Relaxed structures: Be(0001) on LaOCl(001) (matlockite structure)

The metal film is strained to fit the substrate, and the learned potential PET-MAD placed it. DFT then relaxed the substrate's upper half and the film's two nearest planes, with the rest of the film rigid.

The interface (60 Be, 16 Cl, 16 La and 16 O atoms), relaxed in r2SCAN+rVV10:
108
Lattice="8.203 0 0 0 8.203 0 0 0 31.5276" pbc="T T F"
Cl 2.05 4.1 5.5
Cl 6.151 4.1 5.5
Cl 2.05 8.202 5.5
Cl 6.151 8.202 5.5
La 4.1 2.05 6.896
La 8.201 2.05 6.896
La 4.1 6.151 6.896
La 8.201 6.151 6.896
O 2.049 2.05 8.108
O 6.151 2.05 8.108
O 4.1 4.1 8.108
O 8.201 4.1 8.108
O 2.049 6.151 8.108
O 6.151 6.151 8.108
O 4.1 8.202 8.108
O 8.201 8.202 8.108
La 2.049 4.1 9.319
La 6.151 4.1 9.319
La 2.049 8.202 9.319
La 6.151 8.202 9.319
Cl 0 2.051 10.651
Cl 4.102 2.051 10.651
Cl 0 6.152 10.651
Cl 4.102 6.152 10.651
Cl 2.049 0 12.445
Cl 6.151 0 12.446
Cl 2.049 4.102 12.445
Cl 6.151 4.101 12.444
La 4.099 2.051 13.761
La 8.2 2.051 13.763
La 4.099 6.152 13.762
La 8.2 6.152 13.761
O 4.098 0 14.972
O 2.047 2.052 14.973
O 6.148 2.051 14.973
O 4.098 4.101 14.972
O 8.199 4.102 14.973
O 2.046 6.152 14.973
O 6.148 6.153 14.973
O 8.198 8.202 14.973
La 2.047 0 16.182
La 6.148 0 16.181
La 2.047 4.101 16.18
La 6.149 4.102 16.181
Cl -0.001 2.047 17.5
Cl 4.093 2.047 17.505
Cl 4.096 6.155 17.501
Cl 8.202 6.156 17.507
Be 5.083 0.333 20.619
Be 2.871 0.87 20.602
Be 0.707 1.423 20.599
Be 6.703 1.98 20.618
Be 4.535 2.533 20.577
Be 2.33 3.087 20.611
Be 0.149 3.626 20.621
Be 6.164 4.165 20.619
Be 3.972 4.698 20.621
Be 1.794 5.248 20.621
Be 7.798 5.796 20.573
Be 5.631 6.36 20.623
Be 3.422 6.91 20.592
Be 1.257 7.46 20.605
Be 7.243 7.998 20.613
Be 1.654 0.475 22.449
Be 7.663 1.021 22.428
Be 5.48 1.566 22.438
Be 3.29 2.118 22.416
Be 1.106 2.666 22.432
Be 7.116 3.216 22.443
Be 4.935 3.759 22.443
Be 0.562 4.851 22.438
Be 6.573 5.396 22.441
Be 4.387 5.945 22.418
Be 2.197 6.494 22.437
Be 0.01 7.04 22.418
Be 3.838 8.134 22.437
Be 2.742 4.306 22.451
Be 6.026 7.588 22.452
Be 5.078 0.334 24.235
Be 2.89 0.881 24.235
Be 0.703 1.428 24.235
Be 6.718 1.975 24.235
Be 4.531 2.521 24.235
Be 2.343 3.068 24.235
Be 0.156 3.615 24.235
Be 6.171 4.162 24.235
Be 3.984 4.709 24.235
Be 1.797 5.256 24.235
Be 7.812 5.803 24.235
Be 5.625 6.349 24.235
Be 3.437 6.896 24.235
Be 1.25 7.443 24.235
Be 7.265 7.99 24.235
Be 1.614 0.516 26.02
Be 7.63 1.063 26.02
Be 5.442 1.61 26.02
Be 3.255 2.157 26.02
Be 1.067 2.704 26.02
Be 7.083 3.251 26.02
Be 4.896 3.797 26.02
Be 2.708 4.344 26.02
Be 0.521 4.891 26.02
Be 6.536 5.438 26.02
Be 4.349 5.985 26.02
Be 2.161 6.532 26.02
Be 8.177 7.079 26.02
Be 5.989 7.625 26.02
Be 3.802 8.172 26.02

The substrate's slab alone (16 Cl, 16 La and 16 O atoms), relaxed in r2SCAN+rVV10:
48
Lattice="8.203 0 0 0 8.203 0 0 0 31.5276" pbc="T T F"
Cl 2.05 4.1 5.5
Cl 6.151 4.1 5.5
Cl 2.05 8.202 5.5
Cl 6.151 8.202 5.5
La 4.1 2.05 6.896
La 8.201 2.05 6.896
La 4.1 6.151 6.896
La 8.201 6.151 6.896
O 2.049 2.05 8.108
O 6.151 2.05 8.108
O 4.1 4.1 8.108
O 8.201 4.1 8.108
O 2.049 6.151 8.108
O 6.151 6.151 8.108
O 4.1 8.202 8.108
O 8.201 8.202 8.108
La 2.049 4.1 9.319
La 6.151 4.1 9.319
La 2.049 8.202 9.319
La 6.151 8.202 9.319
Cl 0 2.051 10.651
Cl 4.102 2.051 10.651
Cl 0 6.152 10.651
Cl 4.102 6.152 10.651
Cl 2.051 0 12.461
Cl 6.152 0 12.461
Cl 2.051 4.102 12.461
Cl 6.152 4.102 12.461
La 4.1 2.05 13.79
La 8.201 2.05 13.79
La 4.1 6.152 13.79
La 8.201 6.152 13.79
O 2.049 2.05 15.001
O 6.15 2.05 15.001
O 4.1 4.101 15
O 8.201 4.101 15
O 2.049 6.151 15.001
O 6.15 6.151 15.001
O 4.1 8.202 15
O 8.201 8.202 15
La 2.049 4.101 16.211
La 6.151 4.101 16.211
La 2.049 8.202 16.211
La 6.151 8.202 16.211
Cl 4.1 2.05 17.608
Cl 8.202 2.05 17.608
Cl 4.1 6.151 17.608
Cl 8.202 6.151 17.608

The strained film alone (60 Be atoms), relaxed in r2SCAN+rVV10:
60
Lattice="8.203 0 0 0 8.203 0 0 0 31.5276" pbc="T T F"
Be 5.078 0.323 19.778
Be 2.89 0.87 19.778
Be 0.703 1.417 19.778
Be 6.718 1.964 19.778
Be 4.531 2.511 19.778
Be 2.344 3.058 19.778
Be 0.156 3.604 19.778
Be 6.172 4.151 19.778
Be 3.984 4.698 19.778
Be 1.797 5.245 19.778
Be 7.812 5.792 19.778
Be 5.625 6.339 19.778
Be 3.437 6.886 19.778
Be 1.25 7.433 19.778
Be 7.265 7.979 19.778
Be 1.636 0.481 21.611
Be 7.651 1.028 21.611
Be 5.464 1.574 21.611
Be 3.276 2.121 21.611
Be 1.089 2.668 21.611
Be 7.104 3.215 21.611
Be 4.917 3.762 21.611
Be 2.729 4.309 21.611
Be 0.542 4.856 21.611
Be 6.558 5.402 21.611
Be 4.37 5.949 21.611
Be 2.183 6.496 21.611
Be 8.198 7.043 21.611
Be 6.011 7.59 21.611
Be 3.823 8.137 21.611
Be 5.076 0.318 23.415
Be 2.888 0.865 23.415
Be 0.701 1.412 23.415
Be 6.716 1.958 23.415
Be 4.529 2.505 23.415
Be 2.341 3.052 23.415
Be 0.154 3.599 23.415
Be 6.169 4.146 23.415
Be 3.982 4.693 23.415
Be 1.794 5.24 23.415
Be 7.81 5.787 23.415
Be 5.623 6.333 23.415
Be 3.435 6.88 23.415
Be 1.248 7.427 23.415
Be 7.263 7.974 23.415
Be 1.612 0.5 25.2
Be 7.628 1.047 25.2
Be 5.44 1.594 25.2
Be 3.253 2.141 25.2
Be 1.065 2.688 25.2
Be 7.081 3.235 25.2
Be 4.893 3.781 25.2
Be 2.706 4.328 25.2
Be 0.518 4.875 25.2
Be 6.534 5.422 25.2
Be 4.346 5.969 25.2
Be 2.159 6.516 25.2
Be 8.175 7.063 25.2
Be 5.987 7.61 25.2
Be 3.8 8.156 25.2
